Relaxed crystal structures

Ba6Mo3SeO18 (R3), relaxed in HSE06:
{"group": "R3", "cell": {"a": 10.053, "c": 14.16}, "sites": [["Ba", "9b", 0.0026, 0.3294, 0], ["Ba", "9b", 0.0173, 0.6791, 0.5037], ["Mo", "3a", 0, 0, 0.1136], ["Mo", "3a", 0, 0, 0.4017], ["Mo", "3a", 0, 0, 0.6092], ["Se", "3a", 0, 0, 0.9133], ["O", "9b", 0.0014, 0.8396, 0.6614], ["O", "9b", 0.0022, 0.1474, 0.5049], ["O", "9b", 0.0018, 0.1512, 0.8545], ["O", "9b", 0.1407, 0.1394, 0.0028], ["O", "9b", 0.161, 0.1592, 0.3473], ["O", "9b", 0.1624, 0.0018, 0.1626]]}

Ba6Mo3O12(SO6) (R3), relaxed in HSE06:
{"group": "R3", "cell": {"a": 10, "c": 14.168}, "sites": [["Ba", "9b", 0.0053, 0.3279, 0], ["Ba", "9b", 0.0219, 0.679, 0.508], ["Mo", "3a", 0, 0, 0.1144], ["Mo", "3a", 0, 0, 0.4072], ["Mo", "3a", 0, 0, 0.6149], ["S", "3a", 0, 0, 0.9183], ["O", "9b", 0.0017, 0.1388, 0.8641], ["O", "9b", 0.0023, 0.1483, 0.5104], ["O", "9b", 0.0032, 0.8398, 0.6671], ["O", "9b", 0.1358, 0.1347, 0.003], ["O", "9b", 0.1612, 0.1598, 0.3522], ["O", "9b", 0.1669, 0.008, 0.1637]]}

Ba5SnMo4O18 (C2), relaxed in HSE06:
{"group": "C2", "cell": {"a": 11.565, "b": 10.123, "c": 7.413, "beta": 96.68}, "sites": [["Ba", "2a", 0, 0, 0], ["Ba", "4c", 0.1515, 0.4545, 0.3411], ["Ba", "4c", 0.1614, 0.6487, 0.8544], ["Sn", "2b", 0, 0.0721, 0.5], ["Mo", "4c", 0.0999, 0.3138, 0.8891], ["Mo", "4c", 0.104, 0.8056, 0.3929], ["O", "2a", 0, 0.4616, 0], ["O", "2b", 0, 0.6773, 0.5], ["O", "4c", 0.06, 0.2432, 0.1505], ["O", "4c", 0.0638, 0.896, 0.6493], ["O", "4c", 0.0822, 0.7309, 0.1769], ["O", "4c", 0.0892, 0.4065, 0.6841], ["O", "4c", 0.1528, 0.9697, 0.3495], ["O", "4c", 0.1613, 0.156, 0.8562], ["O", "4c", 0.2241, 0.3902, 0.0177], ["O", "4c", 0.2261, 0.7316, 0.5137]]}

Ba5PbMo4O18 (C2), relaxed in HSE06:
{"group": "C2", "cell": {"a": 11.394, "b": 10.109, "c": 7.387, "beta": 96.51}, "sites": [["Ba", "2a", 0, 0, 0], ["Ba", "4c", 0.156, 0.4667, 0.3359], ["Ba", "4c", 0.1624, 0.6549, 0.8464], ["Pb", "2b", 0, 0.097, 0.5], ["Mo", "4c", 0.1, 0.3177, 0.8864], ["Mo", "4c", 0.1041, 0.813, 0.3927], ["O", "2a", 0, 0.464, 0], ["O", "2b", 0, 0.6799, 0.5], ["O", "4c", 0.0628, 0.2456, 0.1513], ["O", "4c", 0.0664, 0.8979, 0.6496], ["O", "4c", 0.0815, 0.7359, 0.1767], ["O", "4c", 0.0871, 0.4083, 0.6797], ["O", "4c", 0.1552, 0.9757, 0.3451], ["O", "4c", 0.1602, 0.159, 0.8473], ["O", "4c", 0.227, 0.3936, 0.0121], ["O", "4c", 0.2293, 0.7373, 0.5102]]}

Ba5CaMo4O18 (C2), relaxed in HSE06:
{"group": "C2", "cell": {"a": 11.262, "b": 10.066, "c": 7.313, "beta": 96.45}, "sites": [["Ba", "2a", 0, 0, 0], ["Ba", "4c", 0.161, 0.4788, 0.3299], ["Ba", "4c", 0.1628, 0.6607, 0.8402], ["Ca", "2b", 0, 0.0998, 0.5], ["Mo", "4c", 0.0981, 0.3201, 0.8798], ["Mo", "4c", 0.1045, 0.8214, 0.3945], ["O", "2a", 0, 0.467, 0], ["O", "2b", 0, 0.683, 0.5], ["O", "4c", 0.0659, 0.2473, 0.1522], ["O", "4c", 0.0683, 0.9005, 0.6506], ["O", "4c", 0.0823, 0.7431, 0.1759], ["O", "4c", 0.0836, 0.4106, 0.6717], ["O", "4c", 0.1522, 0.9868, 0.3483], ["O", "4c", 0.1549, 0.1603, 0.8288], ["O", "4c", 0.2283, 0.3949, 0.0035], ["O", "4c", 0.2332, 0.7449, 0.5083]]}

Ba5SrMo4O18 (C2), relaxed in HSE06:
{"group": "C2", "cell": {"a": 11.132, "b": 10.062, "c": 7.367, "beta": 96.36}, "sites": [["Ba", "2a", 0, 0, 0], ["Ba", "4c", 0.1612, 0.4856, 0.3277], ["Ba", "4c", 0.1625, 0.664, 0.8334], ["Sr", "2b", 0, 0.1322, 0.5], ["Mo", "4c", 0.1007, 0.3231, 0.8852], ["Mo", "4c", 0.1056, 0.8259, 0.3962], ["O", "2a", 0, 0.4698, 0], ["O", "2b", 0, 0.683, 0.5], ["O", "4c", 0.0681, 0.2501, 0.1505], ["O", "4c", 0.0711, 0.9016, 0.6476], ["O", "4c", 0.0802, 0.7464, 0.1792], ["O", "4c", 0.0818, 0.4073, 0.6729], ["O", "4c", 0.1556, 0.9886, 0.3436], ["O", "4c", 0.1571, 0.163, 0.835], ["O", "4c", 0.232, 0.4005, 0.0024], ["O", "4c", 0.237, 0.7468, 0.5037]]}

Ba6Mo3TeO18 (R3), relaxed in HSE06:
{"group": "R3", "cell": {"a": 10.136, "c": 14.135}, "sites": [["Ba", "9b", 0.0013, 0.3319, 0], ["Ba", "9b", 0.0128, 0.677, 0.1694], ["Mo", "3a", 0, 0, 0.3985], ["Mo", "3a", 0, 0, 0.6061], ["Mo", "3a", 0, 0, 0.8889], ["Te", "3a", 0, 0, 0.0953], ["O", "9b", 0.0012, 0.8412, 0.6594], ["O", "9b", 0.0018, 0.8568, 0.9994], ["O", "9b", 0.1451, 0.0003, 0.5025], ["O", "9b", 0.1601, 0.1594, 0.3458], ["O", "9b", 0.1617, 0.0041, 0.8401], ["O", "9b", 0.1638, 0.0009, 0.1572]]}

Ba6WMo3O18 (R3), relaxed in HSE06:
{"group": "R3", "cell": {"a": 10.13, "c": 14.041}, "sites": [["Ba", "9b", 0.0007, 0.3267, 0], ["Ba", "9b", 0.0094, 0.6682, 0.1684], ["W", "3a", 0, 0, 0.103], ["Mo", "3a", 0, 0, 0.3966], ["Mo", "3a", 0, 0, 0.6061], ["Mo", "3a", 0, 0, 0.8936], ["O", "9b", 0.0001, 0.1451, 0.5014], ["O", "9b", 0.0003, 0.1607, 0.1591], ["O", "9b", 0.0007, 0.8408, 0.6594], ["O", "9b", 0.0006, 0.8553, 0.9998], ["O", "9b", 0.1604, 0.0016, 0.8413], ["O", "9b", 0.1598, 0.1594, 0.3433]]}
